Relaxed point defects in MgZnS2 (I-42d)

Each is one defect in a periodic cell, named by the atoms that it adds and removes. Nearby atoms may have rearranged, and its site needn't be the most stable one. Unless it was free, the lattice is the bulk crystal's, which may come from another functional.

S in place of one Mg atom (Mg11S25Zn12, charge -4), loosely relaxed in r2SCAN:
48
Lattice="2.769 -8.3069 -5.5037 2.769 8.3069 -5.5037 8.3069 -2.769 5.5037" pbc="T T T"
S 5.784 0.06 -9.77
Zn 7.84 -0.213 -8.903
Mg 5.561 -2.137 -8.662
S 4.211 -4.18 -6.947
S 7.022 -1.238 -6.857
S 4.123 1.296 -6.833
Zn 5.671 -5.296 -5.591
Mg 8.547 -2.538 -5.575
Zn 5.548 -0.023 -5.541
S 7.065 -3.772 -4.238
S 4.192 -1.373 -4.19
S 4.128 4.255 -4.207
S 6.805 1.416 -4.129
S 9.881 -1.288 -4.02
S 11.577 -4.711 -3.67
S 5.596 -6.34 -3.592
Mg 3.105 -6.12 -3.042
Zn 5.442 2.859 -2.87
Mg 7.964 -5.631 -2.808
Zn 5.499 -2.811 -2.822
Mg 2.655 -0.01 -2.834
Mg 8.253 -0.006 -2.763
Zn 10.96 -2.807 -2.633
S 4.196 -4.228 -1.459
S 1.427 -1.554 -1.522
S 4.096 1.503 -1.536
S 6.869 4.096 -1.473
S 9.727 -9.636 -1.416
S 6.81 -1.443 -1.392
S 9.618 1.481 -1.406
S 9.46 -4.09 -1.268
S 7.155 -7.035 -1.009
Zn 2.749 -2.903 -0.249
Mg 11.036 -5.576 -0.091
Mg 5.271 -0.058 -0.079
Mg 5.61 -5.585 -0.005
Mg 11.02 0.031 -0.032
Zn 8.044 2.664 -0.045
Zn 8.6 -8.34 0.088
Zn 8.177 -2.747 0.058
S 3.995 -1.591 1.261
S 9.529 -1.315 1.338
S 6.704 1.221 1.299
S 6.974 -4.177 1.447
S 9.911 -7.066 1.5
Zn 8.427 -5.637 2.688
Mg 5.573 -2.704 2.768
Zn 8.2 0.074 2.791

S in place of one Mg atom (Mg11S25Zn12, charge +3, atomic moments summing to 0.7 μB), loosely relaxed in r2SCAN:
48
Lattice="2.769 -8.3069 -5.5037 2.769 8.3069 -5.5037 8.3069 -2.769 5.5037" pbc="T T T"
Mg 5.432 2.767 -8.266
Mg 5.649 -2.799 -8.204
Zn 8.377 -0.209 -8.118
S 4.13 -4.185 -6.907
S 6.903 -1.329 -6.786
S 4.187 1.285 -6.848
Zn 5.654 -5.382 -5.709
Mg 2.772 -2.708 -5.508
Zn 10.982 0.106 -5.458
Mg 2.792 2.736 -5.466
Mg 8.264 2.775 -5.53
S 2.872 8.2 -5.451
Mg 8.274 -2.828 -5.433
Zn 5.524 -0.009 -5.412
Zn 5.67 5.393 -5.337
S 4.11 -7.234 -4.262
S 12.654 -4.023 -4.281
S 9.77 -1.38 -4.158
S 6.739 -4.197 -4.092
S 4.171 -1.358 -4.068
S 6.854 1.389 -4.116
S 4.249 4.114 -4.091
Zn 10.901 2.689 -2.867
Mg 8.3 -5.532 -2.79
Mg 8.282 -0.029 -2.765
Mg 8.306 5.473 -2.779
Zn 5.494 -2.733 -2.738
Mg 2.77 0.09 -2.732
Zn 5.571 2.731 -2.739
Zn 10.965 -2.562 -2.628
S 9.525 -9.371 -1.534
S 6.879 -6.989 -1.438
S 4.091 -4.081 -1.428
S 9.717 -4.073 -1.446
S 6.919 -1.489 -1.386
S 9.731 1.41 -1.386
S 6.91 4.088 -1.367
S 4.184 1.456 -1.345
S 1.292 -1.399 -1.109
Zn 8.266 2.685 -0.203
Zn 8.335 -2.768 -0.057
Mg 5.605 0.004 0.008
S 7.012 -4.14 1.319
S 7.069 1.467 1.344
S 9.603 -6.866 1.368
S 4.12 -1.384 1.387
S 9.593 -1.401 1.379
Zn 8.366 0.062 2.672

S in place of one Mg atom (Mg11S25Zn12, charge +1, atomic moments summing to 0.7 μB), loosely relaxed in r2SCAN:
48
Lattice="2.769 -8.3069 -5.5037 2.769 8.3069 -5.5037 8.3069 -2.769 5.5037" pbc="T T T"
S 5.729 -0.221 -10.695
Mg 5.438 2.793 -8.257
Mg 5.596 -2.795 -8.213
Zn 8.364 -0.106 -8.189
S 4.124 -4.226 -6.907
S 4.144 1.313 -6.854
S 6.913 -1.304 -6.839
Zn 5.556 -5.489 -5.624
Mg 8.282 -2.79 -5.469
Zn 5.534 0.015 -5.47
Mg 8.293 2.758 -5.505
S 4.16 -7.046 -4.119
S 6.774 -4.195 -4.127
S 12.422 -4.073 -4.057
S 4.226 -1.379 -4.136
S 9.752 -1.358 -4.148
S 6.836 1.396 -4.107
S 4.244 4.163 -4.131
Mg 8.301 -5.539 -2.772
Mg 2.776 0.035 -2.784
Zn 5.51 -2.758 -2.748
Zn 10.991 -2.647 -2.689
Mg 8.297 0.007 -2.743
Zn 5.539 2.779 -2.748
S 1.484 -1.567 -1.455
S 9.62 -9.525 -1.447
S 6.893 -6.987 -1.409
S 4.154 -4.125 -1.423
S 9.683 -4.066 -1.4
S 6.914 -1.474 -1.384
S 4.158 1.462 -1.375
S 9.712 1.483 -1.386
S 6.912 4.107 -1.383
Zn 8.296 2.779 -0.104
Zn 8.284 -8.289 -0.043
Mg 11.068 -5.518 -0.01
Zn 2.821 -2.829 -0.01
Zn 8.304 -2.761 -0.006
Mg 5.567 0.012 0.005
Mg 11.064 0.016 0.02
S 9.586 -6.908 1.337
S 6.994 -4.146 1.344
S 4.074 -1.387 1.346
S 7.05 1.454 1.34
S 9.597 -1.372 1.37
Zn 8.275 -5.533 2.697
Mg 5.552 -2.76 2.735
Zn 8.28 -0.003 2.726

S in place of one Mg atom (Mg11S25Zn12, charge -1, atomic moments summing to 0.6 μB), relaxed in r2SCAN:
48
Lattice="2.769 -8.3069 -5.5037 2.769 8.3069 -5.5037 8.3069 -2.769 5.5037" pbc="T T T"
Mg 5.512 -2.718 -8.28
Zn 8.27 -0.016 -8.277
Mg 5.566 2.661 -8.294
S 4.167 -4.209 -6.872
S 6.917 -1.303 -6.853
S 4.148 1.287 -6.866
Zn 5.521 -5.552 -5.476
Mg 2.767 -2.758 -5.491
Mg 8.304 -2.767 -5.5
Zn 5.524 -0.008 -5.475
Mg 8.337 2.724 -5.478
Mg 2.786 2.79 -5.534
Zn 11.045 0 -5.441
Zn 5.637 5.404 -5.424
S 4.273 -6.955 -4.156
S 6.815 -4.111 -4.116
S 12.36 -4.142 -4.08
S 9.753 -1.391 -4.099
S 4.17 -1.319 -4.097
S 6.843 1.38 -4.092
S 4.23 4.126 -4.089
Mg 8.268 -5.525 -2.751
Zn 5.468 -2.745 -2.759
Zn 11.097 2.696 -2.755
Zn 11.088 -2.833 -2.747
Mg 8.292 -0.015 -2.716
Mg 2.585 0.086 -2.668
Zn 5.534 2.76 -2.713
Mg 8.362 5.519 -2.712
S 9.64 -9.4 -1.505
S 1.602 -1.755 -1.464
S 6.923 -7.036 -1.374
S 4.194 -4.171 -1.384
S 6.879 -1.479 -1.368
S 4.134 1.466 -1.367
S 9.674 1.474 -1.373
S 6.928 4.085 -1.372
S 9.649 -4.081 -1.349
Zn 8.288 -2.757 0.001
Mg 5.489 -0.017 0.002
Zn 8.356 2.855 0.05
S 9.566 -1.301 1.317
S 6.934 1.458 1.297
S 9.641 -6.973 1.376
S 7.034 -4.173 1.394
S 4.095 -1.431 1.414
Zn 8.311 0.17 2.658
S 8.544 -2.586 4.475

S in place of one Mg atom (Mg11S25Zn12, charge -3, atomic moments summing to 0.7 μB), loosely relaxed in r2SCAN:
48
Lattice="2.769 -8.3069 -5.5037 2.769 8.3069 -5.5037 8.3069 -2.769 5.5037" pbc="T T T"
S 5.905 0.114 -9.678
Zn 7.967 -0.222 -8.61
Mg 5.554 -2.397 -8.462
Mg 5.741 2.287 -8.467
S 4.177 -4.104 -7.039
S 6.974 -1.32 -6.771
S 4.089 1.256 -6.825
Zn 5.658 -5.263 -5.684
Mg 8.552 -2.617 -5.534
Zn 5.515 -0.025 -5.498
Mg 8.345 2.7 -5.531
S 7.003 -3.824 -4.227
S 4.165 -1.381 -4.152
S 4.151 4.229 -4.2
S 11.981 -4.271 -4.12
S 6.799 1.399 -4.13
S 9.857 -1.308 -4.019
S 5.354 -6.32 -3.707
Zn 5.458 2.842 -2.864
Mg 7.909 -5.645 -2.824
Zn 5.478 -2.8 -2.783
Mg 2.638 -0.013 -2.783
Mg 8.248 -0.016 -2.766
Zn 10.952 -2.86 -2.652
S 1.384 -1.535 -1.468
S 4.107 1.508 -1.51
S 6.884 4.087 -1.489
S 9.753 -9.637 -1.407
S 4.158 -4.195 -1.429
S 9.505 -4.186 -1.368
S 6.832 -1.452 -1.37
S 9.626 1.459 -1.415
S 7.019 -7.133 -1.144
Zn 2.751 -2.835 -0.193
Zn 8.115 2.687 -0.061
Zn 8.518 -8.355 0.031
Mg 11.035 -5.586 -0.043
Zn 8.235 -2.798 -0.007
Mg 5.355 -0.006 -0.038
Mg 11.019 0.02 -0.028
S 4.038 -1.524 1.309
S 9.529 -1.349 1.325
S 6.791 1.356 1.334
S 6.997 -4.208 1.38
S 9.812 -7.057 1.458
Zn 8.41 -5.612 2.71
Zn 8.187 0.036 2.746
Mg 5.619 -2.734 2.756

S in place of one Zn atom (Mg12S25Zn11, charge +4), loosely relaxed in r2SCAN:
48
Lattice="2.769 -8.3069 -5.5037 2.769 8.3069 -5.5037 8.3069 -2.769 5.5037" pbc="T T T"
Mg 5.393 -2.818 -8.317
S 4.166 -4.269 -6.876
S 6.762 -1.128 -6.709
S 4.323 1.115 -6.726
Zn 5.524 -5.554 -5.499
S 5.541 0.006 -5.498
Mg 8.413 -2.852 -5.372
S 4.408 -1.213 -4.302
S 6.656 1.22 -4.262
S 4.219 -6.946 -4.163
S 12.381 -4.176 -4.211
S 6.845 -4.183 -4.12
S 9.861 -1.386 -4.105
S 4.221 4.229 -4.142
Zn 5.718 -8.078 -2.899
Zn 10.927 -3.035 -2.908
Mg 2.906 -5.471 -2.829
Mg 8.325 -5.586 -2.74
Mg 8.384 -0.141 -2.675
Mg 2.686 0.14 -2.707
Zn 5.76 -2.941 -2.569
Zn 5.268 2.971 -2.56
S 1.427 -1.477 -1.454
S 9.684 1.469 -1.452
S 9.711 -9.616 -1.395
S 4.131 -4.016 -1.369
S 6.904 4.06 -1.411
S 6.942 -7.02 -1.317
S 9.654 -4.072 -1.346
S 6.907 -1.453 -1.328
S 4.151 1.44 -1.332
Mg 10.981 -5.651 -0.12
Mg 5.585 -5.467 -0.096
Zn 8.402 -8.33 -0.016
Zn 8.275 -2.773 0.049
Zn 2.763 -2.67 -0.002
Zn 8.277 2.71 -0.047
Mg 5.531 -0.009 0.075
Mg 10.97 0.115 0.09
S 9.592 -1.369 1.346
S 9.633 -6.945 1.418
S 6.972 -4.175 1.372
S 4.033 -1.391 1.446
S 7.02 1.389 1.376
Zn 8.314 -5.519 2.712
Zn 8.288 -0.008 2.74
Mg 5.558 -2.765 2.76
Mg 8.321 -2.795 5.422

S in place of one Zn atom (Mg12S25Zn11, charge +3, atomic moments summing to 0.7 μB), loosely relaxed in r2SCAN:
48
Lattice="2.769 -8.3069 -5.5037 2.769 8.3069 -5.5037 8.3069 -2.769 5.5037" pbc="T T T"
Mg 5.439 -2.817 -8.305
S 4.161 -4.258 -6.874
S 6.872 -1.231 -6.818
S 4.205 1.209 -6.827
Zn 5.533 -5.545 -5.502
S 5.534 -0.002 -5.493
Mg 8.385 -2.835 -5.425
S 4.229 -6.937 -4.154
S 12.388 -4.167 -4.182
S 4.334 -1.301 -4.199
S 6.732 1.319 -4.167
S 4.227 4.196 -4.152
S 6.851 -4.173 -4.124
S 9.829 -1.379 -4.117
Zn 10.988 -2.942 -2.857
Zn 5.641 -8.161 -2.83
Mg 2.862 -5.5 -2.806
Mg 8.319 -5.575 -2.74
Mg 8.356 -0.099 -2.694
Mg 2.702 0.1 -2.71
Zn 5.705 -2.871 -2.64
Zn 5.359 2.879 -2.649
S 9.7 -9.612 -1.387
S 9.676 -4.073 -1.36
S 4.138 -4.021 -1.386
S 1.408 -1.479 -1.429
S 9.677 1.47 -1.424
S 6.91 4.047 -1.416
S 6.93 -7.018 -1.329
S 6.912 -1.454 -1.332
S 4.152 1.447 -1.346
Mg 11.013 -5.615 -0.078
Mg 5.57 -5.481 -0.073
Zn 8.382 -8.312 -0.007
Zn 8.294 -2.779 0.027
Zn 2.765 -2.7 -0.002
Zn 8.285 2.736 -0.019
Mg 5.527 -0.003 0.063
Mg 10.996 0.069 0.055
S 9.629 -6.934 1.417
S 6.983 -4.169 1.37
S 4.036 -1.392 1.434
S 9.595 -1.378 1.358
S 7.016 1.389 1.379
Zn 8.303 -5.528 2.729
Zn 8.292 -0.006 2.747
Mg 5.555 -2.769 2.756
Mg 8.317 -2.782 5.445

S in place of one Zn atom (Mg12S25Zn11, charge +1, atomic moments summing to 0.6 μB), loosely relaxed in r2SCAN:
48
Lattice="2.769 -8.3069 -5.5037 2.769 8.3069 -5.5037 8.3069 -2.769 5.5037" pbc="T T T"
Mg 5.479 -2.833 -8.332
S 6.938 -1.3 -7.012
S 4.144 1.278 -6.986
S 4.149 -4.229 -6.871
S 5.302 -0.25 -5.827
Zn 5.556 -5.513 -5.518
Mg 8.303 -2.78 -5.479
Mg 2.765 2.773 -5.457
Mg 8.327 2.773 -5.467
S 4.252 -6.907 -4.159
S 12.376 -4.149 -4.152
S 6.838 -4.138 -4.113
S 9.745 -1.367 -4.142
S 4.255 4.146 -4.138
S 4.152 -1.473 -4.022
S 6.89 1.451 -4.035
Zn 10.985 -2.839 -2.851
Zn 5.643 -8.198 -2.831
Mg 2.864 -5.48 -2.795
Mg 8.32 -5.531 -2.75
Zn 5.593 -2.797 -2.674
Mg 2.747 0.039 -2.682
Mg 8.311 0.002 -2.717
Zn 5.534 2.781 -2.718
Zn 11.072 2.777 -2.722
S 9.695 -9.597 -1.373
S 6.939 -6.987 -1.357
S 9.696 -4.063 -1.362
S 1.385 -1.471 -1.353
S 9.714 1.454 -1.35
S 6.92 4.09 -1.361
S 4.169 -4.068 -1.337
S 6.939 -1.466 -1.344
S 4.167 1.477 -1.346
Zn 8.316 -8.314 0.001
Mg 11.025 -5.582 0.002
Zn 2.771 -2.754 0.01
Zn 8.314 -2.766 0.029
Mg 5.551 0.003 0.016
Zn 8.3 2.758 -0.006
S 9.59 -6.946 1.418
S 7.027 -4.148 1.395
S 4.084 -1.388 1.392
S 9.626 -1.385 1.396
S 7.013 1.393 1.384
Mg 5.556 -2.772 2.764
Zn 8.305 0.004 2.756
Mg 8.304 -2.759 5.491

Mg in place of one S atom (Mg13S23Zn12, charge +2), relaxed in r2SCAN:
48
Lattice="2.769 -8.3069 -5.5037 2.769 8.3069 -5.5037 8.3069 -2.769 5.5037" pbc="T T T"
Mg 5.542 -2.764 -8.273
Zn 8.37 -0.064 -7.943
S 4.116 -4.207 -6.906
S 4.241 1.296 -6.944
S 6.893 -1.339 -6.817
Mg 2.815 2.748 -5.58
Zn 5.553 -5.276 -5.534
Zn 5.524 0.029 -5.469
Zn 5.511 5.409 -5.528
Mg 8.327 -2.772 -5.443
Zn 11.086 0.048 -5.431
Mg 8.28 2.803 -5.444
S 12.31 -4.193 -4.073
S 6.835 -4.135 -4.068
S 4.238 -1.39 -4.139
S 9.794 -1.365 -4.115
S 6.831 1.385 -4.083
S 4.215 4.127 -4.121
Mg 2.937 -5.674 -2.879
Mg 2.759 0.019 -2.884
Zn 11.063 2.722 -2.786
Zn 5.566 2.798 -2.771
Mg 8.27 5.526 -2.754
Mg 8.323 -5.534 -2.734
Zn 5.516 -2.736 -2.724
Zn 11.06 -2.746 -2.714
Mg 8.333 0.009 -2.739
S 9.601 -9.523 -1.447
S 4.147 -4.106 -1.409
S 9.68 -4.053 -1.367
S 6.942 -1.481 -1.39
S 9.716 1.494 -1.367
S 6.898 4.071 -1.363
S 6.931 -6.946 -1.304
S 1.403 -1.348 -1.285
S 4.072 1.437 -1.3
Mg 10.673 5.438 -0.143
Mg 11.055 -5.511 -0.009
Zn 8.307 -2.771 -0.001
Mg 5.658 -0.006 -0.02
Zn 8.291 2.749 -0.004
Mg 2.477 0.326 0.333
S 9.611 -1.347 1.327
S 9.695 -6.943 1.422
S 7.018 -4.13 1.411
S 4.017 -1.333 1.355
S 6.997 1.401 1.377
Zn 8.323 0.007 2.705

Mg in place of one S atom (Mg13S23Zn12, charge +4), relaxed in r2SCAN:
48
Lattice="2.769 -8.3069 -5.5037 2.769 8.3069 -5.5037 8.3069 -2.769 5.5037" pbc="T T T"
Mg 5.448 -2.726 -8.37
Mg 5.126 3.169 -7.948
Zn 8.492 -0.524 -7.704
S 3.994 -4.156 -6.988
S 4.154 1.32 -6.862
S 6.768 -1.453 -6.725
Zn 5.743 -5.079 -6.059
Zn 11.037 -0.014 -5.519
Mg 8.21 2.776 -5.501
Zn 5.399 5.555 -5.485
Mg 8.257 -2.87 -5.368
Mg 2.797 -2.718 -5.416
Zn 5.481 0.056 -5.417
S 9.746 -1.373 -4.186
Mg 6.942 -6.954 -4.147
S 6.722 -4.401 -4.078
S 12.216 -4.16 -4.127
S 4.236 -1.361 -4.055
S 6.823 1.383 -4.098
S 4.185 4.147 -4.112
Zn 11.067 -2.658 -2.761
Mg 2.678 -0.013 -2.757
Mg 8.347 0.02 -2.794
Zn 5.56 2.8 -2.799
Zn 10.934 2.781 -2.782
Mg 8.187 5.539 -2.84
Zn 5.454 -2.791 -2.742
Mg 8.547 -5.377 -2.523
S 9.552 -9.576 -1.461
S 6.841 -6.957 -1.516
S 7.075 -1.656 -1.547
S 1.311 -1.488 -1.402
S 6.834 4.108 -1.385
S 4.103 -3.998 -1.316
S 4.124 1.402 -1.28
S 9.631 1.477 -1.34
S 9.831 -3.943 -1.249
Mg 10.612 5.22 -0.365
Mg 5.765 -0.236 -0.271
Mg 10.995 -0.022 0.028
Zn 8.183 2.756 -0.043
Zn 8.313 -2.795 0.079
S 9.489 -6.854 1.295
S 6.912 -4.135 1.344
S 3.949 -1.196 1.328
S 6.781 1.364 1.332
S 9.542 -1.357 1.422
Zn 8.191 -0.026 2.694

Mg in place of one S atom (Mg13S23Zn12, charge -2), relaxed in r2SCAN:
48
Lattice="2.769 -8.3069 -5.5037 2.769 8.3069 -5.5037 8.3069 -2.769 5.5037" pbc="T T T"
Mg 5.608 -2.599 -8.391
Zn 7.641 0.547 -7.581
S 4.122 -4.043 -7.122
S 4.25 1.292 -6.95
S 6.87 -1.467 -6.652
Mg 2.838 2.744 -5.597
Mg 2.802 -2.839 -5.469
Zn 5.461 -0.03 -5.452
Mg 8.426 -2.831 -5.43
Zn 4.891 -5.098 -5.129
Mg 5.175 -7.627 -4.623
S 12.269 -4.159 -4.22
S 4.238 4.165 -4.18
S 4.208 -1.412 -4.057
S 9.866 -1.39 -4.118
S 6.81 1.381 -4.093
S 7.006 -4.141 -4.044
Mg 3.309 -5.846 -3.049
Zn 5.587 -2.844 -2.751
Mg 8.332 -0.032 -2.814
Mg 8.345 -5.598 -2.685
Zn 11.108 -2.789 -2.704
Mg 2.726 -0.003 -2.726
Zn 5.447 2.757 -2.718
S 9.685 -9.626 -1.54
S 1.306 -1.532 -1.474
S 6.932 4.072 -1.466
S 4.164 -4.081 -1.39
S 6.983 -1.487 -1.409
S 9.697 1.427 -1.427
S 9.731 -4.098 -1.32
S 4.058 1.456 -1.307
S 7.084 -7.05 -1.203
Mg 5.524 -5.574 -0.056
Zn 2.767 -2.764 -0.103
Mg 5.56 -0.035 -0.121
Zn 8.273 2.728 -0.071
Mg 10.988 5.539 -0.058
Zn 8.494 -8.355 0.037
Zn 8.322 -2.798 0.006
S 6.99 -4.176 1.346
S 9.649 -1.371 1.325
S 4.008 -1.297 1.252
S 6.96 1.359 1.291
S 9.775 -7.067 1.453
Zn 8.354 -5.651 2.636
Mg 5.468 -2.717 2.615
Zn 8.331 0.038 2.677

Mg in place of one S atom (Mg13S23Zn12, charge -4), loosely relaxed in r2SCAN:
48
Lattice="2.769 -8.3069 -5.5037 2.769 8.3069 -5.5037 8.3069 -2.769 5.5037" pbc="T T T"
Mg 5.591 -2.65 -8.391
S 4.058 -4.075 -7.296
S 6.941 -1.36 -6.886
S 4.165 1.262 -6.785
Mg 8.411 -2.679 -5.561
Zn 5.519 -0.224 -5.481
Mg 13.721 -2.648 -5.391
Mg 2.741 2.68 -5.422
Zn 3.934 -6.019 -5.167
Mg 3.124 -3.274 -5.202
Mg 6.384 -5.912 -4.961
S 12.236 -4.145 -4.186
S 6.937 1.304 -4.201
S 4.261 4.128 -4.203
S 9.86 -1.393 -4.07
S 4.293 -1.492 -4.017
S 7.321 -4.002 -3.88
Zn 4.798 -7.652 -3.591
Mg 2.834 -5.724 -2.91
Zn 5.656 2.761 -2.918
Zn 5.592 -2.876 -2.769
Mg 8.314 -0.073 -2.747
Zn 10.936 2.779 -2.694
Zn 11.083 -2.843 -2.615
Mg 8.542 -5.554 -2.461
Mg 2.123 0.777 -1.709
S 9.51 -9.603 -1.513
S 4.473 1.377 -1.543
S 6.935 4.079 -1.457
S 7.01 -7.01 -1.368
S 4.152 -4.162 -1.413
S 7.068 -1.602 -1.321
S 1.2 -1.512 -1.326
S 9.611 1.386 -1.288
S 9.936 -4.19 -1.078
Mg 5.583 -5.613 -0.105
Zn 2.761 -2.788 -0.142
Mg 5.536 -0.219 -0.104
Zn 8.349 -8.232 0.038
Zn 8.202 2.733 0.005
Zn 8.43 -2.902 0.112
S 3.981 -1.424 1.232
S 6.795 1.376 1.277
S 6.915 -4.173 1.365
S 9.575 -1.41 1.496
S 9.475 -6.907 1.574
Mg 5.412 -2.72 2.603
Zn 8.151 0.046 2.669

Mg in place of one S atom (Mg13S23Zn12, charge +3, atomic moments summing to 0.3 μB), relaxed in r2SCAN:
48
Lattice="2.769 -8.3069 -5.5037 2.769 8.3069 -5.5037 8.3069 -2.769 5.5037" pbc="T T T"
Mg 5.532 -2.756 -8.289
Mg 5.42 2.89 -8.119
Zn 8.54 -0.256 -7.813
S 4.111 -4.215 -6.924
S 4.183 1.276 -6.888
S 6.888 -1.357 -6.807
Zn 5.751 -5.146 -5.743
Zn 5.534 0.028 -5.456
Zn 5.512 5.403 -5.505
Mg 8.326 -2.774 -5.399
Zn 11.087 0.027 -5.441
Mg 8.288 2.785 -5.436
S 6.831 -4.167 -4.054
S 12.303 -4.18 -4.063
S 4.253 -1.403 -4.148
S 9.793 -1.346 -4.111
S 6.838 1.379 -4.083
S 4.222 4.127 -4.109
Mg 2.768 0.007 -2.926
Zn 11.001 2.726 -2.83
Zn 5.624 2.828 -2.791
Mg 8.25 5.532 -2.767
Mg 8.345 -5.546 -2.727
Zn 5.533 -2.716 -2.738
Zn 11.031 -2.74 -2.725
Mg 8.339 0.018 -2.724
S 9.6 -9.54 -1.443
S 4.183 -4.062 -1.368
S 9.677 -4.05 -1.368
S 6.951 -1.482 -1.392
S 9.723 1.511 -1.355
S 6.937 -6.951 -1.308
S 1.429 -1.371 -1.311
S 4.093 1.415 -1.32
S 6.903 4.088 -1.341
Mg 10.581 5.266 -0.304
Mg 11.075 -5.495 -0.029
Zn 8.306 -2.773 -0.004
Mg 5.698 0 -0.016
Mg 11.077 -0.019 -0.026
Zn 8.286 2.742 0.014
Mg 2.508 0.278 0.235
S 9.592 -1.365 1.342
S 9.646 -6.885 1.38
S 6.992 -4.106 1.406
S 4.012 -1.309 1.351
S 7.011 1.394 1.392
Zn 8.315 -0.02 2.706

Mg in place of one S atom (Mg13S23Zn12, charge +1, atomic moments summing to 0.5 μB), relaxed in r2SCAN:
48
Lattice="2.769 -8.3069 -5.5037 2.769 8.3069 -5.5037 8.3069 -2.769 5.5037" pbc="T T T"
Mg 5.605 -2.709 -8.294
Zn 8.006 0.251 -7.89
S 4.082 -4.1 -7.017
S 4.274 1.272 -6.933
S 6.901 -1.391 -6.719
Mg 2.861 2.749 -5.583
Zn 5.26 -5.345 -5.523
Zn 5.599 5.423 -5.525
Mg 8.326 -2.836 -5.409
Zn 5.512 -0.02 -5.429
Zn 11.101 0.041 -5.398
Mg 8.318 2.802 -5.401
S 6.762 -4.216 -4.122
S 12.369 -4.142 -4.124
S 4.197 -1.406 -4.101
S 9.807 -1.4 -4.099
S 6.83 1.382 -4.061
S 4.256 4.14 -4.133
Mg 3.129 -5.836 -2.92
Mg 2.764 0.053 -2.842
Mg 8.258 -5.562 -2.737
Zn 5.532 -2.782 -2.746
Zn 11.09 -2.763 -2.699
Mg 8.347 -0.004 -2.746
Zn 5.54 2.777 -2.722
S 9.591 -9.475 -1.494
S 4.186 -4.149 -1.406
S 9.664 -4.074 -1.386
S 6.951 -1.498 -1.41
S 9.742 1.483 -1.373
S 6.928 4.078 -1.375
S 1.435 -1.35 -1.273
S 4.072 1.459 -1.306
S 6.943 -6.968 -1.239
Mg 10.687 5.46 -0.272
Mg 5.628 -0.02 -0.067
Mg 11.035 -5.528 -0.004
Zn 8.314 -2.774 -0.002
Zn 8.319 2.765 -0.014
Mg 2.48 0.381 0.465
S 4.033 -1.325 1.315
S 9.62 -1.334 1.315
S 6.966 1.429 1.319
S 9.768 -7.013 1.465
S 7.054 -4.121 1.457
Zn 8.368 -5.613 2.722
Mg 5.468 -2.725 2.717
Zn 8.307 0.064 2.65

Mg in place of one S atom (Mg13S23Zn12, charge -1, atomic moments summing to 0.3 μB), relaxed in r2SCAN:
48
Lattice="2.769 -8.3069 -5.5037 2.769 8.3069 -5.5037 8.3069 -2.769 5.5037" pbc="T T T"
Mg 5.634 -2.634 -8.36
Zn 7.728 0.432 -7.654
S 4.06 -4 -7.129
S 4.276 1.285 -6.949
S 6.88 -1.472 -6.629
Mg 2.858 2.746 -5.592
Mg 8.32 2.773 -5.455
Mg 8.369 -2.888 -5.383
Zn 5.472 -0.037 -5.434
Zn 4.805 -5.237 -5.327
Mg 5.3 -7.639 -4.663
S 12.367 -4.118 -4.209
S 4.267 4.155 -4.166
S 6.837 -4.229 -4.103
S 4.186 -1.418 -4.078
S 9.845 -1.42 -4.111
S 6.812 1.38 -4.075
Mg 3.292 -5.873 -3.021
Zn 5.56 -2.837 -2.762
Mg 2.74 0.013 -2.758
Mg 8.349 -0.024 -2.8
Mg 8.272 -5.591 -2.711
Zn 11.128 -2.792 -2.71
Zn 5.469 2.75 -2.698
S 9.661 -9.552 -1.512
S 4.192 -4.145 -1.401
S 9.682 -4.08 -1.373
S 1.371 -1.504 -1.423
S 6.977 -1.504 -1.44
S 9.719 1.443 -1.411
S 6.931 4.07 -1.426
S 4.051 1.444 -1.298
S 7.023 -7.018 -1.18
Zn 2.819 -2.816 -0.094
Mg 5.599 -0.034 -0.138
Zn 8.325 2.763 -0.05
Mg 11.038 -5.553 0.011
Zn 8.315 -2.779 -0.001
Zn 8.43 -8.317 0.081
S 4.045 -1.317 1.24
S 9.639 -1.353 1.321
S 6.953 1.407 1.277
S 7.019 -4.134 1.406
S 9.78 -7.047 1.469
Zn 8.302 0.065 2.644
Zn 8.368 -5.621 2.681
Mg 5.465 -2.704 2.678
Mg 8.215 -2.736 5.355

Mg in place of one S atom (Mg13S23Zn12, charge -3, atomic moments summing to 0.4 μB), relaxed in r2SCAN:
48
Lattice="2.769 -8.3069 -5.5037 2.769 8.3069 -5.5037 8.3069 -2.769 5.5037" pbc="T T T"
Mg 5.63 -2.614 -8.371
S 4.16 -4.01 -7.005
S 6.965 -1.337 -6.803
S 4.18 1.243 -6.831
Mg 5.749 -5.31 -5.581
Mg 13.574 -2.753 -5.505
Mg 8.448 -2.714 -5.522
Mg 2.769 2.671 -5.458
Mg 2.837 -2.746 -5.375
Zn 5.502 -0.123 -5.433
Zn 4.483 -7.166 -4.703
S 12.217 -4.237 -4.152
S 6.958 1.338 -4.22
S 4.234 4.147 -4.203
S 9.857 -1.377 -4.075
S 7.022 -3.93 -4.015
S 4.158 -1.291 -3.966
Mg 2.991 -5.976 -3.03
Zn 5.716 2.832 -2.961
Zn 11.051 2.596 -2.821
Zn 5.388 -7.967 -2.747
Mg 8.279 -5.522 -2.697
Zn 11.087 -2.816 -2.67
Zn 5.477 -2.71 -2.711
Mg 8.254 -0.094 -2.737
Mg 2.304 0.482 -1.856
S 4.432 1.632 -1.554
S 9.586 -9.59 -1.549
S 4.121 -4.184 -1.483
S 1.158 -1.624 -1.387
S 9.645 1.34 -1.359
S 7 4.097 -1.438
S 7.049 -7.035 -1.274
S 9.687 -4.077 -1.269
S 6.862 -1.438 -1.249
Zn 2.746 -2.817 -0.155
Mg 5.565 -5.554 -0.116
Zn 8.442 -8.323 0.047
Zn 8.231 2.672 -0.039
Zn 8.31 -2.738 0.08
Mg 5.296 0.061 0.064
S 7.01 -4.232 1.333
S 3.994 -1.528 1.311
S 9.719 -7.01 1.436
S 6.888 1.396 1.366
S 9.59 -1.367 1.515
Mg 5.533 -2.786 2.595
Zn 8.281 0.117 2.772
